Relaxed surfaces of AlGd7V8O32 (Fmm2)

Miller indices refer to the conventional cell with roughly a = 14.2 Å, b = 14.2 Å, c = 12.7 Å. A slab's termination, or an adsorbate's site, needn't be the most stable one. Unless it was free, the lattice is the bulk crystal's, which may come from another functional.

A (010) slab (2 Al, 14 Gd, 64 O and 16 V atoms, net moment 14 μB), relaxed in r2SCAN with the first 40 atoms held:
96
Lattice="9.5197 0 0 -0.9726 9.4699 0 0 0 29.022" pbc="T T F"
O 2.24 0.554 12.872
O 7.319 1.291 12.872
V 5.621 1.463 12.872
O 0.322 2.285 12.872
V 2.051 2.272 12.872
O 5.316 3.181 12.872
Gd 7.992 3.597 12.872
Al 4.55 5.041 12.872
O 6.622 5.45 12.872
O 2.621 5.613 12.872
V 0.881 5.741 12.872
O 4.745 7.145 12.872
V 6.451 7.147 12.872
O 0.537 7.413 12.872
Gd 2.762 8.317 12.872
Gd 8.536 9.458 12.872
O 4.961 0.56 14.167
O 2.69 2.98 14.242
O 0.05 4.992 14.167
O 7.188 7.964 14.167
O 4.603 5.1 14.78
O 7.622 3.198 15.111
O 2.402 7.909 15.111
O 0.326 0.361 15.315
O 7.006 5.824 16.232
V 5.305 5.878 16.18
O 5.077 7.564 16.232
Gd 3.169 3.511 16.341
Gd 4.767 0.007 16.417
O 7.132 0.683 16.396
O 5.197 2.429 16.437
V 6.901 2.373 16.417
Gd -0.48 4.742 16.417
O 1.886 5.418 16.437
V 1.655 7.108 16.417
O -0.049 7.164 16.396
Gd 7.443 8.246 16.492
O 2.732 1.089 16.601
O 0.804 2.829 16.601
V 1.032 1.143 16.653
O 0.297 0.329 7.997
O 7.654 3.282 8.021
O 2.483 7.949 8.021
O 4.618 5.117 8.355
O 7.094 0.674 9.114
O 2.783 1.147 9.128
O 0.856 2.886 9.128
O -0.054 7.126 9.114
V 1.054 1.168 9.203
O 5.18 2.42 9.178
V 6.912 2.406 9.214
O 1.879 5.4 9.178
V 1.687 7.122 9.214
Gd 7.519 8.331 9.345
Gd 4.743 0.004 9.361
Gd -0.48 4.718 9.361
O 7.065 5.898 9.441
O 5.145 7.631 9.441
Gd 3.21 3.557 9.468
V 5.345 5.922 9.589
O 0.333 0.369 10.576
O 7.622 3.169 10.6
O 2.373 7.906 10.6
O 4.62 5.118 10.998
O 2.709 3.001 11.516
O 4.962 0.552 11.57
O 0.042 4.993 11.57
O 7.19 7.966 11.575
O 4.61 5.108 17.523
O 7.646 3.188 17.724
O 2.39 7.931 17.724
O 0.254 0.281 17.983
O 5.26 0.308 18.657
O 2.924 3.24 18.677
O -0.231 5.264 18.657
O 7.052 7.813 18.657
Al 8.13 9.007 19.583
O 7.889 0.877 19.927
Gd 8.13 3.606 19.933
Gd 4.245 4.703 19.854
O 0.066 7.937 19.927
Gd 2.757 8.456 19.933
V 6.109 1.045 19.989
V 0.416 6.184 19.989
V 2.247 2.489 20.122
O 5.887 2.753 20.08
O 6.56 5.333 20.149
O 2.137 6.138 20.08
V 6.348 7.034 20.09
O 4.635 7.071 20.149
O 2.611 0.84 20.227
O 0.569 2.683 20.227
O 5.362 0.255 21.22
O 3.09 3.424 21.246
O -0.294 5.36 21.22
O 7.176 7.95 21.174

A (110) slab (3 Al, 21 Gd, 96 O and 24 V atoms, net moment 21 μB), relaxed in r2SCAN with the first 88 atoms held:
144
Lattice="10.0106 0 0 0 12.7566 0 0 0 31.9757" pbc="T T F"
O 4.1 1.093 11.92
O 0.971 2.363 11.95
O 9.099 4.466 11.897
O 5.917 5.276 11.916
O 4.071 7.471 11.891
O 0.918 8.407 11.897
O 9.118 10.652 11.878
O 5.942 11.654 11.891
O 8.729 0.455 12.268
O 1.352 12.265 12.33
O 6.758 2.639 12.41
O 3.297 10.118 12.435
O 3.558 3.739 12.695
O 1.731 5.891 12.707
O 6.439 9.017 12.73
O 8.247 6.894 12.752
V 7.757 1.526 13.244
V 2.343 11.217 13.318
Gd 2.457 1.648 13.432
Gd 7.509 4.732 13.493
Gd 2.564 8.027 13.538
Gd 7.524 11.11 13.478
V 2.678 4.839 13.652
V 7.276 7.904 13.726
O 6.786 0.516 14.218
O 8.593 2.639 14.24
O 1.463 10.118 14.275
O 3.291 12.27 14.263
O 1.724 3.739 14.535
O 3.67 5.887 14.64
O 8.275 9.017 14.56
O 6.303 6.833 14.702
O 4.051 8.742 15.02
O 0.951 1.093 15.079
O 4.104 2.029 15.073
O 5.914 4.274 15.092
O 9.09 5.276 15.079
O 0.922 7.471 15.051
O 5.934 10.844 15.073
O 9.115 11.654 15.054
Gd 5.022 0.016 15.988
V 5.022 3.129 15.988
Gd 0.016 3.179 15.988
Al 5.022 5.966 15.988
V 0.016 6.371 15.988
Gd 0.016 9.557 15.988
V 5.022 9.696 15.988
V 0.016 12.749 15.988
O 9.093 1.093 16.896
O 5.94 2.029 16.903
O 4.129 4.274 16.883
O 0.953 5.276 16.897
O 9.122 7.471 16.925
O 4.11 10.844 16.903
O 0.928 11.654 16.922
O 5.992 8.742 16.955
O 6.374 5.887 17.335
O 3.741 6.833 17.273
O 8.319 3.739 17.44
O 1.769 9.017 17.416
O 1.45 2.639 17.736
O 8.58 10.118 17.701
O 6.752 12.27 17.713
O 3.258 0.516 17.758
V 2.768 7.904 18.249
V 7.365 4.839 18.324
Gd 7.479 8.027 18.437
Gd 7.586 1.648 18.544
Gd 2.535 4.732 18.483
Gd 2.52 11.11 18.498
V 2.287 1.526 18.732
V 7.7 11.217 18.657
O 1.797 6.894 19.223
O 3.605 9.017 19.245
O 6.485 3.739 19.28
O 8.313 5.891 19.268
O 6.746 10.118 19.541
O 3.286 2.639 19.565
O 8.692 12.265 19.646
O 1.314 0.455 19.708
O 9.073 2.363 20.026
O 5.944 1.093 20.056
O 0.945 4.466 20.078
O 4.126 5.276 20.059
O 5.972 7.471 20.085
O 9.126 8.407 20.078
O 0.926 10.652 20.097
O 4.101 11.654 20.084
O 8.597 9.884 7.625
O 7.308 12.333 7.587
O 2.596 0.253 7.887
O 1.28 2.613 7.885
V 7.668 10.87 8.464
Gd 2.479 4.249 8.658
V 1.917 1.309 8.844
Gd 8.041 0.981 9.03
O 6.323 10.099 9.223
O 3.177 2.469 9.598
O 0.606 0.626 9.827
O 8.554 11.828 9.783
O 8.951 2.84 9.889
O 4.149 5.134 9.91
O 5.994 1.202 10.026
O 0.964 4.729 10.116
O 5.874 7.386 10.055
O 9.222 8.24 10.051
O 0.936 10.59 10.111
O 4.097 11.718 10.1
V 5.035 -0.001 10.94
V 4.976 6.35 10.941
V 10 9.492 10.905
Gd 5.097 9.609 10.92
Gd 4.953 3.106 11.043
V 0.063 3.421 10.972
Al 10.005 12.126 11.017
Gd 9.944 6.525 11.273
Gd 0.1 6.525 20.703
Gd 5.09 3.106 20.933
V 5.008 -0.001 21.035
V 9.981 3.421 21.004
V 5.067 6.35 21.034
Al 0.039 12.126 20.959
V 0.044 9.492 21.071
Gd 4.947 9.609 21.055
O 4.049 1.202 21.949
O 9.079 4.729 21.859
O 4.169 7.386 21.92
O 0.822 8.24 21.925
O 9.107 10.59 21.865
O 5.946 11.718 21.875
O 9.437 0.626 22.148
O 1.093 2.84 22.086
O 5.895 5.134 22.065
O 1.489 11.828 22.192
O 6.866 2.469 22.377
O 3.721 10.099 22.753
Gd 2.002 0.981 22.946
V 8.127 1.309 23.132
Gd 7.564 4.249 23.318
V 2.375 10.87 23.512
O 7.448 0.253 24.089
O 8.763 2.613 24.091
O 1.446 9.884 24.351
O 2.735 12.333 24.389

A (100) slab (2 Al, 14 Gd, 64 O and 16 V atoms, net moment 14 μB), relaxed in r2SCAN with the first 40 atoms held:
96
Lattice="9.537 0 0 -1.0054 9.4838 0 0 0 28.9979" pbc="T T F"
Gd 0.011 0.012 12.942
O 2.32 0.642 12.942
O 7.395 1.272 12.942
V 5.696 1.384 12.942
V 2.093 2.326 12.942
O 0.394 2.375 12.942
O 5.356 3.1 12.942
Gd 7.948 3.647 12.942
Al 3.99 4.435 12.942
O 6.865 5.583 12.942
O 2.518 5.653 12.942
V 0.776 5.81 12.942
V 6.484 7.208 12.942
O 4.828 7.415 12.942
O 0.485 7.488 12.942
Gd 2.789 8.288 12.942
O 5 0.532 14.241
O 2.858 3.177 14.207
O 0.002 5.028 14.241
O 7.253 8.062 14.234
O 4.57 5.08 14.757
O 7.647 3.17 15.172
O 2.346 7.939 15.172
O 0.345 0.384 15.441
V 5.286 5.876 16.135
O 6.994 5.837 16.25
O 5.067 7.57 16.25
O 7.134 0.678 16.493
O 5.194 2.424 16.458
V 6.896 2.366 16.475
Gd 3.165 3.518 16.465
Gd 9.028 4.734 16.475
O 1.863 5.42 16.458
V 1.625 7.107 16.475
O -0.077 7.166 16.493
Gd 7.43 8.26 16.486
Gd 3.756 9.476 16.475
O 2.728 1.095 16.701
O 0.802 2.828 16.701
V 1.021 1.134 16.816
O 0.315 0.35 8.08
O 7.661 3.299 8.095
O 2.473 7.966 8.095
O 4.626 5.143 8.547
O 7.103 0.665 9.156
O 2.807 1.18 9.242
O 0.878 2.916 9.242
O -0.088 7.134 9.156
V 1.072 1.191 9.282
O 5.194 2.424 9.256
V 6.924 2.399 9.278
O 1.863 5.42 9.256
V 1.656 7.139 9.278
Gd 9.025 4.733 9.432
Gd 3.755 9.474 9.432
Gd 3.224 3.584 9.521
Gd 7.506 8.344 9.462
O 7.047 5.898 9.643
O 5.123 7.63 9.643
V 5.328 5.923 9.825
O 0.374 0.415 10.665
O 7.64 3.139 10.669
O 2.316 7.929 10.669
O 4.577 5.088 11.198
O 4.999 0.532 11.633
O 0.002 5.027 11.633
O 7.253 8.063 11.648
O 2.873 3.194 11.688
O 4.597 5.11 17.507
O 7.623 3.197 17.784
O 2.376 7.918 17.784
O 0.245 0.272 18.118
O 5.245 0.31 18.718
O 2.918 3.243 18.749
O -0.245 5.248 18.718
O 7.021 7.805 18.684
Al 8.079 8.981 19.675
Gd 4.237 4.71 19.889
O 7.875 0.867 19.989
V 6.101 1.041 20.05
Gd 8.128 3.6 19.992
V 0.392 6.176 20.05
O 0.032 7.923 19.989
Gd 2.723 8.462 19.992
O 5.881 2.749 20.144
O 2.114 6.138 20.144
V 6.325 7.031 20.108
V 2.241 2.491 20.204
O 6.545 5.333 20.172
O 4.613 7.071 20.172
O 2.612 0.844 20.301
O 0.564 2.686 20.301
O 7.164 7.963 21.186
O 5.358 0.239 21.278
O 3.093 3.438 21.31
O -0.327 5.353 21.278

A (120) slab (4 Al, 28 Gd, 128 O and 32 V atoms, net moment 28 μB), relaxed in r2SCAN with the first 104 atoms held:
192
Lattice="12.7566 0 0 -6.3783 15.8126 0 0 0 30.7425" pbc="T T F"
Gd 11.108 1.556 12.016
V -3.317 9.496 12.084
Al 0.412 9.496 12.084
V 3.249 9.496 12.084
Gd 6.362 9.496 12.084
Gd 4.73 1.623 12.151
V 7.918 1.696 12.295
O 10.118 5.958 12.408
O 2.639 0.346 12.501
O 1.102 13.643 12.509
O -5.276 13.674 12.493
O 3.739 5.555 12.611
O 8.29 8.341 12.663
O 2.105 8.366 12.651
O 9.017 0.511 12.831
O -0.455 7.874 12.897
O 0.487 2.084 13.068
O -1.093 15.399 13.066
O 5.286 15.418 13.102
O 5.862 7.262 13.204
O 4.349 10.077 13.242
O -2.363 10.11 13.308
O 6.87 2.323 13.546
V -1.526 6.642 13.515
Gd 1.646 6.347 13.663
Gd 8.025 6.328 13.673
Gd -3.179 14.244 13.668
V 0.007 14.244 13.668
Gd 3.199 14.244 13.668
V 6.386 14.244 13.668
V 4.852 6.033 13.821
O 0.491 10.352 13.79
O 4.015 2.565 14.027
O 10.728 2.598 14.094
O -0.516 5.413 14.132
O 5.286 13.07 14.234
O 6.865 10.591 14.268
O -1.093 13.088 14.27
O 5.923 4.801 14.439
O 2.639 12.164 14.505
O 1.912 4.334 14.673
O 8.483 4.309 14.685
O -2.639 7.12 14.725
O -3.739 12.329 14.835
O -5.276 14.813 14.842
O 1.102 14.845 14.827
O 3.739 6.717 14.927
V 1.54 10.979 15.041
Gd -1.648 11.052 15.185
Gd -0.016 3.179 15.252
V 3.061 3.179 15.252
Al 6.791 3.179 15.252
V 9.628 3.179 15.252
Gd 4.73 11.119 15.32
V 7.918 11.191 15.464
O -2.639 15.454 15.577
O 7.481 7.326 15.678
O 1.102 7.358 15.662
O 2.639 9.842 15.67
O 1.912 2.025 15.831
O 8.483 2.049 15.819
O 3.739 15.051 15.78
O -3.739 10.007 15.999
O 5.923 1.557 16.066
O 5.286 9.083 16.234
O 0.487 11.579 16.237
O -1.093 9.101 16.271
O 12.241 0.946 16.373
O 10.728 3.76 16.411
O 4.015 3.794 16.477
V 4.852 0.325 16.684
O 6.87 11.819 16.715
Gd 1.646 0.011 16.842
Gd 8.025 0.03 16.832
Gd -3.179 7.927 16.837
V 0.007 7.927 16.837
Gd 3.199 7.927 16.837
V 6.386 7.927 16.837
O 6.87 4.035 16.958
V 4.852 15.529 16.989
O 4.015 12.061 17.196
O -2.029 12.094 17.263
O -0.516 14.909 17.301
O 0.487 4.275 17.436
O -1.093 6.753 17.403
O 5.286 6.772 17.439
O 5.923 14.297 17.607
O 9.017 5.847 17.674
O 1.912 13.829 17.842
O 3.739 0.804 17.894
O -4.274 13.805 17.854
O 2.639 6.012 18.003
O 1.102 8.497 18.011
O 7.481 8.528 17.995
O 10.118 0.4 18.096
V 7.918 4.663 18.21
Gd 4.73 4.735 18.354
V -3.129 12.675 18.421
Gd -0.016 12.675 18.421
V 3.061 12.675 18.421
Al 6.791 12.675 18.421
Gd -1.648 4.803 18.488
V 1.54 4.875 18.632
O 3.739 9.138 18.746
O 3.984 15.378 7.667
O -1.96 15.093 7.85
O 1.739 0.525 8.254
O 7.977 0.945 8.28
V 9.388 0.078 8.833
V -3.104 15.733 8.85
Gd 0.016 15.621 9.187
O 1.258 4.321 9.321
O 7.631 4.359 9.323
O 3.766 12.218 9.277
O -2.671 11.782 9.496
O 1.983 14.548 9.507
Al -5.623 15.447 9.474
O -1.177 5.771 9.732
O 6.153 13.988 9.673
O 5.181 5.801 9.816
O -4.015 14.589 9.85
O 4.278 0.799 9.931
O -0.419 13.333 10.011
O 10.309 0.795 10.108
V 4.874 12.845 10.312
V 0.033 4.798 10.38
V 6.407 4.788 10.404
Gd 9.602 4.765 10.544
Gd 1.746 12.639 10.538
Gd 3.22 4.76 10.551
V -1.534 12.146 10.635
Gd -4.65 12.551 10.582
O 0.453 0.816 10.749
O 5.878 11.585 10.883
O 5.317 3.536 10.994
O -1.065 3.571 11.015
O -2.415 8.787 10.954
O 4.335 8.882 10.996
O 6.838 1.025 11.153
O -0.504 10.799 11.16
O 2.642 2.72 11.383
O 1.972 10.474 11.361
O 8.196 10.545 11.367
O 7.486 5.449 11.615
O 1.133 5.527 11.563
O 3.804 13.331 11.579
O 8.988 2.875 11.692
O -2.585 12.869 11.811
V 1.564 1.519 11.918
O 1.05 1.033 18.873
O 7.437 1.034 18.863
O 9.065 3.601 18.97
O -2.664 8.706 18.969
O -4.26 11.513 18.966
O 1.921 11.503 18.975
O 5.89 11.178 19.205
O 2.712 3.75 19.293
O 6.833 5.27 19.299
O 5.245 2.833 19.531
O -0.56 10.699 19.506
O -2.053 13.34 19.549
O 11.571 2.826 19.599
O 4.024 13.331 19.625
O 0.385 5.461 19.681
Gd 1.627 9.571 19.933
Gd 8.059 9.579 19.921
V 4.832 9.924 19.875
Gd 9.488 1.544 19.993
Gd 3.101 1.592 19.973
V -0.034 1.621 20.102
V 6.361 1.644 20.082
O 6.956 13.517 20.079
V -1.561 9.432 20.152
O 0.441 13.613 20.52
O 6 8.903 20.567
O 5.177 0.523 20.735
O 11.568 0.473 20.739
O -0.308 8.498 20.79
O 3.647 10.337 20.992
O -3.765 15.433 21.087
O 1.077 2.163 21.188
O 7.479 2.219 21.152
O -2.781 9.927 21.212
O 2.594 15.509 21.244
V -4.836 14.081 21.446
Gd 4.642 14.227 21.493
Gd -1.645 14.297 21.552
V 1.496 14.237 21.779
O -3.633 13.055 22.013
O 2.691 13.205 22.358
O 6.679 14.36 22.56
O 0.254 14.632 22.859
